Relaxed structures: AuSn with Ag on 2 of 10 Au sites and In on 5 of 10 Sn sites

The cell and atoms relaxed within their starting symmetry. The learned potential PET-MAD chose the sites of any additives.

The crystal (Ag2Au8In5Sn5), relaxed in r2SCAN:
20
Lattice="7.1017 -0.0101 -0.0924 -0.0107 7.4404 -0.0121 -0.4632 -3.734 8.5522" pbc="T T T"
In 2.464 1.215 0.835
Sn 5.935 2.436 0.827
Au 4.909 -0.085 1.651
Au 1.301 3.701 1.651
In 3.703 4.927 2.542
In 0.239 6.194 2.584
Au 6.191 3.718 3.313
Au 2.651 0.004 3.387
Sn 5.083 1.234 4.153
In 1.583 2.518 4.21
Au 0.411 0.083 5.126
Au 4.009 3.715 5.115
Sn 6.497 -2.462 5.824
In 2.816 -1.258 5.925
Ag 5.311 -0.012 6.763
Au 1.711 3.721 6.809
Sn 0.742 1.223 7.676
Sn 4.079 2.455 7.663
Ag 6.605 3.685 8.432
Au 3.12 -0.068 8.493
